Relaxed point defects in MnCo10B3 (Fm-3m)

Each is one defect in a periodic cell, named by the atoms that it adds and removes. Nearby atoms may have rearranged, and its site needn't be the most stable one. Unless it was free, the lattice is the bulk crystal's, which may come from another functional.

One interstitial O atom (B24Co80Mn8O, net moment 138.5 μB), relaxed in r2SCAN with the lattice free:
113
Lattice="0 10.4052 0 -10.4052 0 0 0 0 10.3757" pbc="T T T"
B -5.202 2.312 0.038
B 0.001 2.925 0.019
B -8.091 5.201 0.038
B -2.313 5.201 0.038
B 0.001 7.477 0.019
B -5.202 8.09 0.038
B -7.478 10.404 0.019
B -2.926 10.404 0.019
Co -8.607 1.796 0.094
Co -1.797 1.796 0.094
Co -8.607 8.606 0.094
Co -1.797 8.606 0.094
Co -6.423 1.228 1.244
Co -3.981 1.228 1.244
Co -9.175 3.98 1.244
Co -1.228 3.98 1.244
Co -9.175 6.422 1.244
Co -1.228 6.422 1.244
Co -6.423 9.175 1.244
Co -3.981 9.175 1.244
Co 0.001 1.768 1.749
Co 0.001 8.635 1.749
Co -8.635 10.404 1.749
Co -1.768 10.404 1.749
Co -5.202 3.448 1.771
Co -6.955 5.201 1.771
Co -3.448 5.201 1.771
Co -5.202 6.955 1.771
B 0.001 5.201 2.3
B -5.202 10.404 2.3
Mn -7.782 2.621 2.594
Mn -2.622 2.621 2.594
Mn -7.782 7.781 2.594
Mn -2.622 7.781 2.594
B -5.202 5.201 2.894
B 0.001 10.404 2.855
Co -5.202 1.752 3.46
Co 0.001 3.45 3.458
Co -8.651 5.201 3.46
Co -1.753 5.201 3.46
Co 0.001 6.952 3.458
Co -5.202 8.65 3.46
Co -6.953 10.404 3.458
Co -3.451 10.404 3.458
Co -9.169 1.234 3.932
Co -1.235 1.234 3.932
Co -9.169 9.168 3.932
Co -1.235 9.168 3.932
Co -6.426 3.977 3.979
Co -3.977 3.977 3.979
Co -6.426 6.426 3.979
Co -3.977 6.426 3.979
Co -6.954 1.759 5.173
Co -3.449 1.759 5.173
B 0.001 2.282 5.196
B -5.202 2.926 5.206
Co -8.644 3.449 5.173
Co -1.76 3.449 5.173
B -7.477 5.201 5.206
B -2.926 5.201 5.206
Co -8.644 6.954 5.173
Co -1.76 6.954 5.173
B -5.202 7.477 5.206
B 0.001 8.12 5.196
Co -6.954 8.643 5.173
Co -3.449 8.643 5.173
B -8.121 10.404 5.196
B -2.283 10.404 5.196
Co -9.165 1.238 6.386
Co -1.239 1.238 6.386
Co -6.438 3.965 6.441
Co -3.965 3.965 6.441
Co -6.438 6.438 6.441
Co -3.965 6.438 6.441
Co -9.165 9.164 6.386
Co -1.239 9.164 6.386
Co -5.202 1.76 6.932
Co 0.001 3.485 6.906
Co -8.643 5.201 6.932
Co -1.761 5.201 6.932
Co 0.001 6.917 6.906
Co -5.202 8.642 6.932
Co -6.918 10.404 6.906
Co -3.486 10.404 6.906
B 0.001 10.404 7.403
B -5.202 5.201 7.48
Mn -7.82 2.583 7.798
Mn -2.584 2.583 7.798
Mn -7.82 7.819 7.798
Mn -2.584 7.819 7.798
B 0.001 5.201 8.081
B -5.202 10.404 8.081
Co 0.001 1.921 8.609
Co -5.202 3.443 8.637
Co -6.96 5.201 8.637
Co -3.444 5.201 8.637
Co -5.202 6.959 8.637
Co 0.001 8.481 8.609
Co -8.482 10.404 8.609
Co -1.922 10.404 8.609
O 0.001 10.404 8.873
Co -6.416 1.233 9.163
Co -3.988 1.233 9.163
Co -9.17 3.987 9.163
Co -1.234 3.987 9.163
Co -9.17 6.415 9.163
Co -1.234 6.415 9.163
Co -6.416 9.169 9.163
Co -3.988 9.169 9.163
Co -6.945 3.458 10.351
Co -3.459 3.458 10.351
Co -6.945 6.944 10.351
Co -3.459 6.944 10.351

One interstitial N atom (B24Co80Mn8N, net moment 137.2 μB), relaxed in r2SCAN with the lattice free:
113
Lattice="-0.0194 10.3842 -0.0194 -10.3846 0.0194 -0.0194 0.0193 -0.0194 10.3842" pbc="T T T"
Co -8.593 1.761 0.011
B -10.331 2.882 0.027
Co -6.928 3.45 -0.009
Co -3.46 3.459 0.014
Co -6.947 6.946 -0.025
Co -3.45 6.927 -0.009
Co -8.635 8.634 -0.011
Co -1.762 8.592 0.01
B -2.883 10.33 0.027
Co -1.723 1.722 0.083
Co -6.403 1.232 1.218
Co -3.957 1.215 1.196
Co -9.138 3.981 1.22
Co -1.216 3.956 1.196
Co -9.165 6.43 1.192
Co -1.233 6.402 1.218
Co -3.983 9.137 1.22
Co -6.431 9.164 1.192
Co -5.198 3.439 1.72
Co -6.941 5.205 1.721
Co -3.44 5.198 1.72
Co -5.207 6.94 1.721
Co -10.369 8.634 1.722
Co -8.635 10.368 1.722
Co -10.348 1.761 1.764
Co -1.762 10.346 1.764
B -10.385 5.192 2.256
B -5.191 10.384 2.257
Mn -2.546 2.544 2.573
Mn -7.782 2.599 2.576
Mn -7.796 7.794 2.562
Mn -2.599 7.782 2.575
B -0.003 0.003 2.91
B -5.194 5.193 2.876
Co -5.195 1.746 3.415
Co -10.37 3.45 3.43
Co -8.637 5.205 3.417
Co -1.746 5.192 3.415
Co -10.384 6.946 3.411
Co -5.207 8.636 3.417
Co -6.947 10.381 3.411
Co -3.45 10.366 3.43
Co -3.945 3.945 3.878
Co -6.416 3.974 3.941
Co -6.431 6.43 3.927
Co -3.975 6.416 3.941
Co -9.165 9.165 3.927
Co -9.139 1.232 3.954
Co -1.201 1.201 4.025
Co -1.233 9.139 3.954
B -5.209 2.887 5.147
B -2.89 5.21 5.147
B -2.268 0.015 5.21
Co -6.943 1.746 5.164
Co -3.445 1.757 5.158
B -0.013 2.266 5.211
Co -8.637 3.44 5.16
Co -1.756 3.446 5.159
B -7.481 5.193 5.164
Co -8.637 6.939 5.152
Co -1.746 6.942 5.164
B -5.194 7.481 5.164
B -10.385 8.101 5.165
Co -6.941 8.636 5.151
Co -3.44 8.636 5.159
B -8.101 10.384 5.166
Co -4.108 4.107 6.25
Co -9.161 1.215 6.401
Co -6.48 3.944 6.412
Co -6.416 6.415 6.383
Co -3.945 6.479 6.412
Co -9.138 9.136 6.375
Co -1.216 9.16 6.401
Co -1.267 1.267 6.54
Co -5.2 1.757 6.913
Co -10.346 3.458 6.898
Co -8.637 5.197 6.916
Co -1.756 5.198 6.911
Co -10.37 6.926 6.906
Co -5.198 8.636 6.917
Co -3.46 10.343 6.898
Co -6.928 10.366 6.907
Mn -2.844 2.842 7.515
B -5.209 5.209 7.47
B -10.331 10.33 7.474
Mn -7.784 2.544 7.812
Mn -7.782 7.781 7.758
Mn -2.546 7.784 7.813
B -5.147 0.015 8.089
B -0.013 5.146 8.091
Co -10.274 1.722 8.635
N -1.779 1.779 8.578
Co -5.2 3.444 8.6
Co -6.943 5.193 8.611
Co -3.445 5.199 8.6
Co -5.195 6.942 8.611
Co -10.348 8.592 8.596
Co -8.593 10.346 8.596
Co -1.723 10.273 8.634
Co -3.818 1.267 9.09
Co -1.267 3.817 9.09
Co -9.161 3.955 9.142
Co -9.139 6.403 9.124
Co -6.403 9.139 9.125
Co -3.957 9.161 9.142
Co -6.333 1.2 9.157
Co -1.201 6.332 9.156
B -5.147 2.267 10.342
B -2.268 5.146 10.342
B -7.448 0.003 10.354
B -8.082 5.171 10.357
B -0.003 7.447 10.354
B -5.172 8.08 10.357
